Relaxed structures: Fm-3m ScSe(100) on Fm-3m K2S(111)

5 cells of ScSe(100) on 3 of K2S(111), with [001] along [10-1]; the film is strained by −0.8% and −4.5% in the plane and +0.9% along its normal. The learned potential PET-MAD placed the film on the substrate, for up to three pairs of terminations. DFT then relaxed up to 6 Å on each side of the interface, with the rest of the substrate held and the rest of the film rigid, and the same atoms of each slab alone.

The interface (30 K, 15 S, 25 Sc and 25 Se atoms), relaxed in r2SCAN+rVV10:
95
Lattice="5.2082 0 0 -2.6041 13.5312 0 0 0 48" pbc="T T F"
K 2.608 1.509 7.196
K 0.004 6.019 7.196
K 2.608 10.53 7.196
S 0.006 3.012 8.248
S 2.61 7.523 8.248
S 0.006 12.033 8.248
K 0.011 0.009 9.329
K 2.615 4.52 9.329
K 0.011 9.03 9.329
K -0.004 3.005 11.449
K 2.6 7.516 11.449
K -0.004 12.026 11.449
S 0 0 12.491
S 2.604 4.51 12.491
S 0 9.021 12.491
K 2.604 1.503 13.554
K 0 6.014 13.554
K 2.604 10.524 13.554
K 0 0 15.68
K 2.604 4.51 15.68
K 0 9.021 15.68
S 2.604 1.503 16.743
S 0 6.014 16.743
S 2.604 10.524 16.743
K 0 3.007 17.806
K 2.604 7.517 17.806
K 0 12.028 17.806
K 2.604 1.503 19.933
K 0 6.014 19.933
K 2.604 10.524 19.933
S 0 3.007 20.996
S 2.604 7.517 20.996
S 0 12.028 20.996
K 5.198 0.002 22.053
K 2.611 4.511 22.068
K 0.003 9.018 22.057
K 0.018 3.013 24.196
K 2.614 7.516 24.192
K -0.031 12.022 24.174
S -0.002 9.022 25.242
S 2.558 13.528 25.232
S 2.649 4.51 25.268
K 2.583 1.481 26.224
K 2.581 10.538 26.226
K 0.036 6.024 26.265
Se -1.361 7.412 29.25
Se 3.832 2.033 29.287
Se 1.203 4.724 29.318
Se 1.269 10.164 29.307
Se -1.336 12.817 29.277
Sc 3.803 4.718 29.896
Sc 1.245 7.465 29.934
Sc -1.33 10.093 29.935
Sc 1.268 12.876 29.906
Sc 1.224 1.996 29.953
Sc 3.841 1.992 32.041
Sc -1.364 7.452 32.02
Sc -1.354 12.871 32.041
Sc 1.228 4.723 32.063
Sc 1.257 10.098 32.05
Se 1.237 2.027 32.608
Se 3.836 4.725 32.567
Se 1.241 7.413 32.6
Se -1.35 10.156 32.594
Se 1.248 12.818 32.578
Sc 1.24 2.018 35.294
Se 3.844 2.018 35.294
Se 1.24 4.724 35.294
Sc 3.844 4.724 35.294
Se -1.364 7.431 35.294
Sc 1.24 7.431 35.294
Sc -1.364 10.137 35.294
Se 1.24 10.137 35.294
Se -1.364 12.843 35.294
Sc 1.24 12.843 35.294
Se 1.235 2.005 37.946
Se 3.839 4.711 37.946
Se 1.235 7.417 37.946
Se -1.369 10.123 37.946
Se 1.235 12.83 37.946
Sc 3.841 2.004 38.162
Sc 1.236 4.711 38.162
Sc -1.368 7.417 38.162
Sc 1.236 10.123 38.162
Sc -1.368 12.829 38.162
Sc 1.233 2.011 40.524
Sc 3.837 4.717 40.524
Sc 1.233 7.423 40.524
Sc -1.371 10.13 40.524
Sc 1.233 12.836 40.524
Se 3.836 2.009 40.966
Se 1.232 4.716 40.966
Se -1.372 7.422 40.966
Se 1.232 10.128 40.966
Se -1.372 12.834 40.966

The strained slab of Fm-3m ScSe(100) alone (25 Sc and 25 Se atoms), relaxed in r2SCAN+rVV10:
50
Lattice="5.2082 0 0 -2.6041 13.5312 0 0 0 25.6" pbc="T T F"
Se 3.845 2.02 6.944
Se 1.241 4.726 6.942
Se -1.363 7.433 6.943
Se 1.241 10.139 6.943
Se -1.363 12.845 6.943
Sc 1.241 2.02 7.505
Sc 3.845 4.727 7.506
Sc 1.241 7.432 7.505
Sc -1.363 10.139 7.506
Sc 1.241 12.844 7.506
Sc 3.847 2.021 9.726
Sc 1.243 4.727 9.724
Sc -1.361 7.433 9.725
Sc 1.243 10.14 9.726
Sc -1.361 12.845 9.726
Se 1.243 2.021 10.134
Se 3.847 4.727 10.135
Se 1.243 7.434 10.134
Se -1.361 10.139 10.134
Se 1.243 12.846 10.134
Sc 1.246 2.028 12.813
Se 3.85 2.028 12.813
Se 1.246 4.735 12.813
Sc 3.85 4.735 12.813
Se -1.358 7.441 12.813
Sc 1.246 7.441 12.813
Sc -1.358 10.147 12.813
Se 1.246 10.147 12.813
Se -1.358 12.853 12.813
Sc 1.246 12.853 12.813
Se 1.241 2.015 15.465
Se 3.845 4.721 15.465
Se 1.241 7.428 15.465
Se -1.363 10.134 15.465
Se 1.241 12.84 15.465
Sc 3.847 2.015 15.681
Sc 1.243 4.721 15.681
Sc -1.361 7.427 15.681
Sc 1.243 10.133 15.681
Sc -1.361 12.84 15.681
Sc 1.239 2.021 18.043
Sc 3.843 4.728 18.043
Sc 1.239 7.434 18.043
Sc -1.365 10.14 18.043
Sc 1.239 12.846 18.043
Se 3.842 2.02 18.485
Se 1.238 4.726 18.485
Se -1.366 7.432 18.485
Se 1.238 10.139 18.485
Se -1.366 12.845 18.485
